Relaxed crystal structures

TiNbC2 (I41/amd), relaxed in r2SCAN:
{"group": "I4_1/amd", "origin": 1, "cell": {"a": 4.406, "c": 8.83}, "sites": [["Ti", "4a", 0, 0, 0], ["Nb", "4b", 0, 0, 0.5], ["C", "8e", 0, 0, 0.2467]]}

ZrNb2C3 (C2/m), relaxed in r2SCAN:
{"group": "C2/m", "cell": {"a": 5.569, "b": 9.652, "c": 5.582, "beta": 109.41}, "sites": [["Zr", "4g", 0, 0.3333, 0], ["Nb", "2a", 0, 0, 0], ["Nb", "2d", 0, 0.5, 0.5], ["Nb", "4h", 0, 0.1675, 0.5], ["C", "4i", 0.2425, 0, 0.7404], ["C", "8j", 0.2502, 0.3356, 0.7435]]}
